Relaxed structures from a DFT study of OH adsorbed on Mo(110) precovered with 1.7 PhEt per nm²

They can include metastable forms and reference structures, such as a clean host or a free molecule. Learned potentials proposed many of the starting structures, and made any amorphous part.

A slab (C24H31Mo100O), relaxed in rev-vdW-DF2 with the first 50 atoms held:
156
Lattice="13.6343 0 0 -4.5448 12.8545 0 0 0 25" pbc="T T F"
Mo 0 0 6
Mo 2.727 0 6
Mo 5.454 0 6
Mo 8.181 0 6
Mo 10.907 0 6
Mo -0.909 2.571 6
Mo 1.818 2.571 6
Mo 4.545 2.571 6
Mo 7.272 2.571 6
Mo 9.998 2.571 6
Mo -1.818 5.142 6
Mo 0.909 5.142 6
Mo 3.636 5.142 6
Mo 6.363 5.142 6
Mo 9.089 5.142 6
Mo -2.727 7.713 6
Mo 0 7.713 6
Mo 2.727 7.713 6
Mo 5.454 7.713 6
Mo 8.181 7.713 6
Mo -3.636 10.284 6
Mo -0.909 10.284 6
Mo 1.818 10.284 6
Mo 4.545 10.284 6
Mo 7.272 10.284 6
Mo 0.909 1.286 8.226
Mo 3.636 1.286 8.226
Mo 6.363 1.286 8.226
Mo 9.089 1.286 8.226
Mo 11.816 1.286 8.226
Mo 0 3.856 8.226
Mo 2.727 3.856 8.226
Mo 5.454 3.856 8.226
Mo 8.181 3.856 8.226
Mo 10.907 3.856 8.226
Mo -0.909 6.427 8.226
Mo 1.818 6.427 8.226
Mo 4.545 6.427 8.226
Mo 7.272 6.427 8.226
Mo 9.999 6.427 8.226
Mo -1.818 8.998 8.226
Mo 0.909 8.998 8.226
Mo 3.636 8.998 8.226
Mo 6.363 8.998 8.226
Mo 9.089 8.998 8.226
Mo -2.727 11.569 8.226
Mo 0 11.569 8.226
Mo 2.727 11.569 8.226
Mo 5.454 11.569 8.226
Mo 8.181 11.569 8.226
Mo 0.016 0.004 10.441
Mo 8.151 0.005 10.444
Mo 4.549 2.562 10.435
Mo -1.818 5.146 10.424
Mo 6.377 5.144 10.441
Mo 0.01 7.714 10.439
Mo 5.451 7.699 10.447
Mo 1.831 10.284 10.441
Mo 7.279 10.282 10.442
Mo -1.815 12.834 10.449
Mo 5.439 0 10.468
Mo -0.908 2.573 10.469
Mo 1.829 2.558 10.457
Mo 7.266 2.576 10.461
Mo 10.003 2.564 10.467
Mo 0.887 5.149 10.456
Mo 3.633 5.147 10.477
Mo 9.103 5.137 10.461
Mo 2.723 7.726 10.461
Mo 8.164 7.712 10.456
Mo 10.903 7.719 10.475
Mo -0.889 10.279 10.472
Mo 4.56 10.272 10.471
Mo 9.991 10.3 10.452
Mo 6.365 12.852 10.472
Mo 0.896 1.289 12.581
Mo 9.109 1.289 12.647
Mo 11.896 1.26 12.607
Mo 0.026 3.847 12.584
Mo 2.702 3.862 12.58
Mo 8.134 3.892 12.579
Mo 10.872 3.852 12.617
Mo 4.563 6.438 12.572
Mo 7.28 6.429 12.585
Mo 10.006 6.372 12.573
Mo -1.842 9.01 12.574
Mo 3.648 8.986 12.585
Mo 2.743 11.55 12.576
Mo -2.712 11.565 12.581
Mo 0.034 11.563 12.59
Mo 5.404 11.601 12.59
Mo 3.649 1.277 12.682
Mo 6.429 1.266 12.737
Mo 5.455 3.836 12.69
Mo -0.9 6.411 12.688
Mo 0.915 8.973 12.697
Mo 6.38 9.012 12.701
Mo 8.179 11.561 12.686
Mo 1.853 6.41 12.754
Mo 9.122 8.968 12.75
O 10.602 2.163 14.079
C 3.883 3.079 14.581
C -0.764 8.111 14.587
C 6.604 10.779 14.578
C 6.323 2.857 14.848
H 2.992 3.7 14.837
C 0.266 5.886 14.829
C 7.614 8.542 14.825
H -1.652 8.737 14.838
H 5.713 11.406 14.833
C 4.871 0.829 14.885
C 6.2 1.411 14.931
C 3.703 1.653 14.869
C 5.174 3.731 14.865
C 1.589 6.49 14.943
C -0.942 6.675 14.864
C 1.684 7.936 14.917
C 0.517 8.76 14.878
C 8.941 9.138 14.928
C 6.409 9.346 14.866
C 9.05 10.587 14.869
C 7.887 11.42 14.871
H 10.708 2.107 15.045
H 7.275 3.288 15.189
H 0.184 4.84 15.16
H 4.518 5.747 15.218
H 10.57 6.601 15.246
H 7.529 7.507 15.187
H -3.634 11.024 15.203
H 0.226 12.647 15.228
H 2.779 1.301 15.332
H 2.614 8.377 15.283
H 7.924 12.405 15.338
H 7.004 0.841 15.403
H 9.722 8.58 15.448
H 0.534 9.743 15.353
H 2.372 5.929 15.458
H 4.378 9.526 15.491
H 11.434 5.104 15.587
H 6.222 5.449 15.584
H 5.033 7.881 15.627
C 5.213 5.008 15.671
C -2.122 6.202 15.68
C 5.275 8.946 15.782
C 4.851 4.802 17.149
C -2.021 6.606 17.157
H 3.835 4.389 17.254
H -1.972 7.701 17.266
C 5.596 9.202 17.262
H 5.824 10.264 17.438
H 5.549 4.098 17.626
H -1.113 6.185 17.616
H 6.471 8.614 17.579
H 4.89 5.754 17.701
H 10.742 6.248 17.727
H 4.746 8.925 17.904

A slab (C24H31Mo100O), relaxed in rev-vdW-DF2 with the first 50 atoms held:
156
Lattice="13.6343 0 0 -4.5448 12.8545 0 0 0 25" pbc="T T F"
Mo 0 0 6
Mo 2.727 0 6
Mo 5.454 0 6
Mo 8.181 0 6
Mo 10.907 0 6
Mo -0.909 2.571 6
Mo 1.818 2.571 6
Mo 4.545 2.571 6
Mo 7.272 2.571 6
Mo 9.998 2.571 6
Mo -1.818 5.142 6
Mo 0.909 5.142 6
Mo 3.636 5.142 6
Mo 6.363 5.142 6
Mo 9.089 5.142 6
Mo -2.727 7.713 6
Mo 0 7.713 6
Mo 2.727 7.713 6
Mo 5.454 7.713 6
Mo 8.181 7.713 6
Mo -3.636 10.284 6
Mo -0.909 10.284 6
Mo 1.818 10.284 6
Mo 4.545 10.284 6
Mo 7.272 10.284 6
Mo 0.909 1.286 8.226
Mo 3.636 1.286 8.226
Mo 6.363 1.286 8.226
Mo 9.089 1.286 8.226
Mo 11.816 1.286 8.226
Mo 0 3.856 8.226
Mo 2.727 3.856 8.226
Mo 5.454 3.856 8.226
Mo 8.181 3.856 8.226
Mo 10.907 3.856 8.226
Mo -0.909 6.427 8.226
Mo 1.818 6.427 8.226
Mo 4.545 6.427 8.226
Mo 7.272 6.427 8.226
Mo 9.999 6.427 8.226
Mo -1.818 8.998 8.226
Mo 0.909 8.998 8.226
Mo 3.636 8.998 8.226
Mo 6.363 8.998 8.226
Mo 9.089 8.998 8.226
Mo -2.727 11.569 8.226
Mo 0 11.569 8.226
Mo 2.727 11.569 8.226
Mo 5.454 11.569 8.226
Mo 8.181 11.569 8.226
Mo 0.001 0.002 10.449
Mo 5.46 0 10.434
Mo 8.173 0.018 10.447
Mo -0.903 2.56 10.431
Mo 7.287 2.574 10.445
Mo 0.916 5.139 10.434
Mo -2.721 7.718 10.445
Mo 2.737 7.712 10.45
Mo -3.628 10.296 10.448
Mo -0.907 10.266 10.447
Mo 2.725 0.002 10.475
Mo 1.809 2.587 10.452
Mo 4.561 2.566 10.466
Mo 10.005 2.556 10.464
Mo 3.635 5.132 10.457
Mo 6.357 5.128 10.452
Mo 9.062 5.146 10.453
Mo 11.815 5.143 10.471
Mo 0.014 7.706 10.461
Mo 5.469 7.697 10.456
Mo 8.184 7.717 10.457
Mo 1.806 10.288 10.463
Mo 4.544 10.293 10.471
Mo 7.29 10.276 10.492
Mo 6.373 12.837 10.452
Mo 3.607 1.296 12.58
Mo 9.108 1.268 12.581
Mo 2.743 3.848 12.594
Mo 8.197 3.846 12.587
Mo 5.45 3.861 12.572
Mo 10.89 3.87 12.563
Mo -0.863 6.43 12.578
Mo 1.833 6.42 12.583
Mo 4.524 6.421 12.587
Mo 3.653 8.942 12.583
Mo -1.782 8.978 12.569
Mo 0.948 8.988 12.605
Mo -2.753 11.536 12.571
Mo 8.213 11.504 12.615
Mo 5.411 11.624 12.582
Mo 6.38 1.267 12.68
Mo 11.854 1.298 12.671
Mo 0.019 3.835 12.685
Mo 10.044 6.396 12.744
Mo 7.249 6.45 12.716
Mo 9.166 8.921 12.665
Mo 6.329 8.975 12.692
Mo 2.777 11.55 12.746
Mo 0.023 11.557 12.682
Mo 0.937 1.248 12.751
O 6.653 10.788 14.077
C 4.69 0.394 14.579
C 12.074 3.121 14.577
C 8.488 5.743 14.747
C 7.338 7.918 14.701
H 3.797 1.014 14.833
C 0.878 2.889 14.838
H 11.187 3.748 14.827
C 1.196 11.035 14.828
C 7.14 0.246 14.911
C 13.048 0.871 14.911
C 5.966 1.059 14.865
C 0.746 1.441 14.943
C 11.884 1.696 14.867
C -0.266 3.766 14.861
C 9.788 6.396 14.919
C 7.25 6.475 14.906
C 9.821 7.844 14.907
C 8.622 8.622 14.853
C 2.51 11.655 14.938
C -0.02 11.812 14.858
H 8.453 4.674 15.027
H 6.477 10.908 15.03
H 6.44 8.453 15.059
H 1.834 3.314 15.175
H -0.9 5.799 15.213
H 1.127 9.989 15.161
H -2.149 11.712 15.205
H 8.072 0.7 15.263
H 10.955 1.357 15.331
H 5.969 2.044 15.337
H -2.899 8.322 15.273
H 8.633 9.615 15.309
H 8.403 12.695 15.266
H 10.579 5.861 15.448
H 5.166 6.371 15.424
H 3.312 11.088 15.416
H 1.534 0.883 15.453
H 6.013 4.82 15.479
H 0.798 5.482 15.57
H -1.264 10.223 15.562
C -0.213 5.048 15.661
C 6.121 5.893 15.723
C -1.208 11.323 15.655
C -0.572 4.838 17.139
C -1.141 11.729 17.134
H 12.044 4.432 17.247
C 6.344 6.073 17.231
H -1.114 12.824 17.244
H 6.427 7.139 17.491
H 0.123 4.127 17.61
H 7.271 5.576 17.553
H -0.234 11.322 17.607
H -0.522 5.787 17.694
H -2.016 11.353 17.687
H 5.508 5.646 17.806

A slab (C24H31Mo100O), relaxed in rev-vdW-DF2 with the first 50 atoms held:
156
Lattice="13.6343 0 0 -4.5448 12.8545 0 0 0 25" pbc="T T F"
Mo 0 0 6
Mo 2.727 0 6
Mo 5.454 0 6
Mo 8.181 0 6
Mo 10.907 0 6
Mo -0.909 2.571 6
Mo 1.818 2.571 6
Mo 4.545 2.571 6
Mo 7.272 2.571 6
Mo 9.998 2.571 6
Mo -1.818 5.142 6
Mo 0.909 5.142 6
Mo 3.636 5.142 6
Mo 6.363 5.142 6
Mo 9.089 5.142 6
Mo -2.727 7.713 6
Mo 0 7.713 6
Mo 2.727 7.713 6
Mo 5.454 7.713 6
Mo 8.181 7.713 6
Mo -3.636 10.284 6
Mo -0.909 10.284 6
Mo 1.818 10.284 6
Mo 4.545 10.284 6
Mo 7.272 10.284 6
Mo 0.909 1.286 8.226
Mo 3.636 1.286 8.226
Mo 6.363 1.286 8.226
Mo 9.089 1.286 8.226
Mo 11.816 1.286 8.226
Mo 0 3.856 8.226
Mo 2.727 3.856 8.226
Mo 5.454 3.856 8.226
Mo 8.181 3.856 8.226
Mo 10.907 3.856 8.226
Mo -0.909 6.427 8.226
Mo 1.818 6.427 8.226
Mo 4.545 6.427 8.226
Mo 7.272 6.427 8.226
Mo 9.999 6.427 8.226
Mo -1.818 8.998 8.226
Mo 0.909 8.998 8.226
Mo 3.636 8.998 8.226
Mo 6.363 8.998 8.226
Mo 9.089 8.998 8.226
Mo -2.727 11.569 8.226
Mo 0 11.569 8.226
Mo 2.727 11.569 8.226
Mo 5.454 11.569 8.226
Mo 8.181 11.569 8.226
Mo 0.014 0.001 10.439
Mo 8.173 0.019 10.449
Mo 10.005 2.549 10.441
Mo -1.815 5.131 10.431
Mo 3.642 5.132 10.45
Mo 0.014 7.715 10.448
Mo 5.465 7.707 10.432
Mo 8.165 7.73 10.447
Mo -0.912 10.269 10.447
Mo 7.282 10.282 10.44
Mo 0.914 12.849 10.442
Mo 1.796 2.582 10.456
Mo 4.542 2.558 10.455
Mo 7.276 2.586 10.464
Mo 12.714 2.569 10.459
Mo 6.37 5.141 10.472
Mo 9.092 5.134 10.469
Mo 0.901 5.155 10.461
Mo 2.733 7.706 10.456
Mo 10.902 7.715 10.476
Mo -3.637 10.298 10.463
Mo 1.801 10.281 10.456
Mo 4.542 10.287 10.472
Mo -1.804 12.84 10.472
Mo 6.384 12.849 10.468
Mo 0.924 1.267 12.572
Mo 3.603 1.34 12.605
Mo 9.103 1.282 12.581
Mo 11.848 1.273 12.584
Mo 8.237 3.804 12.595
Mo 2.802 3.85 12.601
Mo 5.43 3.913 12.635
Mo 1.828 6.401 12.599
Mo 7.24 6.406 12.621
Mo 4.479 6.468 12.571
Mo 9.991 6.455 12.565
Mo -1.799 9.011 12.568
Mo 0.923 8.99 12.577
Mo 3.639 8.977 12.579
Mo -2.711 11.564 12.591
Mo 5.435 11.579 12.57
Mo 6.356 1.259 12.668
Mo 0.035 3.827 12.745
Mo 10.924 3.851 12.681
Mo -0.892 6.404 12.686
Mo 6.387 8.962 12.692
Mo 2.764 11.534 12.749
Mo 8.186 11.54 12.693
Mo 0.011 11.584 12.694
Mo 9.129 8.978 12.752
O 6.965 4.678 14.095
C 4.814 0.538 14.575
C 11.188 5.695 14.579
C 6.513 10.704 14.581
H 3.94 1.184 14.84
C -0.007 5.443 14.837
H 10.308 6.332 14.833
C 1.244 11.139 14.829
H 5.627 11.339 14.824
C 7.255 0.305 14.865
C 6.109 1.159 14.857
C 12.152 3.431 14.877
C -0.146 3.997 14.93
C 10.989 4.268 14.861
C -1.148 6.328 14.862
C 7.528 8.478 14.864
C 8.855 9.073 14.949
C 6.326 9.273 14.872
C 8.96 10.518 14.919
C 7.797 11.347 14.875
C 2.579 11.716 14.931
C 0.052 11.961 14.859
H 7.049 4.569 15.06
H 8.216 0.729 15.187
H 12.039 2.399 15.228
H 0.953 5.861 15.175
H 7.437 7.443 15.219
H -1.789 8.351 15.211
H 4.193 9.198 15.192
H 1.143 10.108 15.195
H 6.155 2.152 15.31
H -3.741 10.955 15.28
H 7.82 12.335 15.339
H 0.652 3.423 15.406
H 10.077 3.932 15.358
H 9.642 8.512 15.459
H 3.352 11.147 15.451
H -1.983 12.161 15.471
H 5.048 7.706 15.577
H -0.081 8.045 15.558
H -1.337 10.514 15.627
C -1.092 7.61 15.66
C 5.123 8.805 15.658
C -1.09 11.579 15.774
C -1.437 7.415 17.142
C 5.176 9.228 17.133
H 5.22 10.324 17.23
H -2.453 7.008 17.262
C -0.776 11.848 17.252
H 4.001 0.056 17.418
H -0.736 6.71 17.615
H 6.07 8.815 17.625
H 0.093 11.258 17.581
H -1.386 8.37 17.688
H 4.288 8.874 17.677
H -1.632 11.583 17.892

A slab (C24H30Mo100), relaxed in rev-vdW-DF2 with the first 50 atoms held:
154
Lattice="13.6343 0 0 -4.5448 12.8545 0 0 0 25" pbc="T T F"
Mo 0 0 6
Mo 2.727 0 6
Mo 5.454 0 6
Mo 8.181 0 6
Mo 10.907 0 6
Mo -0.909 2.571 6
Mo 1.818 2.571 6
Mo 4.545 2.571 6
Mo 7.272 2.571 6
Mo 9.998 2.571 6
Mo -1.818 5.142 6
Mo 0.909 5.142 6
Mo 3.636 5.142 6
Mo 6.363 5.142 6
Mo 9.089 5.142 6
Mo -2.727 7.713 6
Mo 0 7.713 6
Mo 2.727 7.713 6
Mo 5.454 7.713 6
Mo 8.181 7.713 6
Mo -3.636 10.284 6
Mo -0.909 10.284 6
Mo 1.818 10.284 6
Mo 4.545 10.284 6
Mo 7.272 10.284 6
Mo 0.909 1.286 8.226
Mo 3.636 1.286 8.226
Mo 6.363 1.286 8.226
Mo 9.089 1.286 8.226
Mo 11.816 1.286 8.226
Mo 0 3.856 8.226
Mo 2.727 3.856 8.226
Mo 5.454 3.856 8.226
Mo 8.181 3.856 8.226
Mo 10.907 3.856 8.226
Mo -0.909 6.427 8.226
Mo 1.818 6.427 8.226
Mo 4.545 6.427 8.226
Mo 7.272 6.427 8.226
Mo 9.999 6.427 8.226
Mo -1.818 8.998 8.226
Mo 0.909 8.998 8.226
Mo 3.636 8.998 8.226
Mo 6.363 8.998 8.226
Mo 9.089 8.998 8.226
Mo -2.727 11.569 8.226
Mo 0 11.569 8.226
Mo 2.727 11.569 8.226
Mo 5.454 11.569 8.226
Mo 8.181 11.569 8.226
Mo 0.014 0.001 10.438
Mo 7.284 2.58 10.45
Mo 10.001 2.551 10.449
Mo -1.813 5.134 10.435
Mo 0.015 7.716 10.448
Mo 5.458 7.707 10.433
Mo -0.911 10.269 10.448
Mo 7.282 10.285 10.438
Mo 0.915 12.849 10.444
Mo 8.172 0.018 10.452
Mo 1.799 2.581 10.455
Mo 4.553 2.56 10.461
Mo 12.712 2.569 10.462
Mo 3.643 5.136 10.45
Mo 6.371 5.14 10.459
Mo 9.1 5.13 10.462
Mo 0.903 5.156 10.462
Mo -2.729 7.715 10.479
Mo 2.735 7.705 10.465
Mo 8.162 7.72 10.453
Mo -3.638 10.295 10.462
Mo 1.802 10.281 10.458
Mo 4.541 10.287 10.475
Mo -1.803 12.84 10.472
Mo 6.382 12.85 10.469
Mo 0.923 1.265 12.574
Mo 3.596 1.333 12.605
Mo 9.104 1.281 12.581
Mo 11.847 1.273 12.586
Mo 2.773 3.85 12.595
Mo 5.457 3.868 12.589
Mo 8.173 3.855 12.58
Mo 1.845 6.399 12.594
Mo 4.555 6.418 12.582
Mo 7.283 6.41 12.592
Mo 9.973 6.439 12.581
Mo -1.796 9.004 12.571
Mo 0.928 8.986 12.58
Mo 3.644 8.962 12.577
Mo -2.711 11.559 12.588
Mo 5.428 11.581 12.575
Mo 6.364 1.274 12.684
Mo 0.038 3.826 12.741
Mo 10.925 3.847 12.68
Mo -0.891 6.402 12.685
Mo 6.377 8.991 12.688
Mo 2.76 11.538 12.748
Mo 8.189 11.544 12.692
Mo 0.016 11.58 12.697
Mo 9.125 8.977 12.757
C 4.8 0.524 14.583
C 11.169 5.667 14.577
C 6.497 10.679 14.589
H 3.92 1.163 14.842
C -0.027 5.431 14.85
H 10.282 6.294 14.833
C 7.532 8.458 14.838
C 1.245 11.132 14.832
H 5.609 11.304 14.839
C 7.242 0.309 14.876
C 6.088 1.15 14.874
C 12.144 3.411 14.888
C -0.159 3.985 14.934
C 10.979 4.241 14.864
C -1.171 6.309 14.862
C 8.852 9.064 14.948
C 6.324 9.245 14.867
C 8.947 10.509 14.922
C 7.78 11.331 14.874
C 2.576 11.717 14.932
C 0.048 11.945 14.863
H 8.198 0.739 15.204
H 12.036 2.376 15.233
H 0.93 5.852 15.188
H 7.448 7.412 15.166
H -1.817 8.333 15.194
H 4.192 9.155 15.196
H 1.151 10.098 15.195
H 6.13 2.149 15.313
H 10.055 3.898 15.333
H -3.759 10.952 15.289
H 7.795 12.316 15.345
H 0.646 3.412 15.399
H 3.353 11.149 15.448
H 9.639 8.504 15.458
H -1.99 12.131 15.47
H 5.058 7.662 15.556
H -0.116 8.028 15.572
H -1.335 10.487 15.625
C -1.128 7.593 15.657
C 5.127 8.759 15.651
C -1.095 11.554 15.774
C -1.5 7.402 17.133
C 5.186 9.162 17.131
H 11.117 6.992 17.236
H 5.224 10.257 17.245
C -0.785 11.823 17.253
H 3.982 0.033 17.422
H -0.806 6.701 17.621
H 6.084 8.745 17.612
H 0.09 11.24 17.582
H -1.462 8.358 17.677
H 4.303 8.794 17.675
H -1.638 11.548 17.891
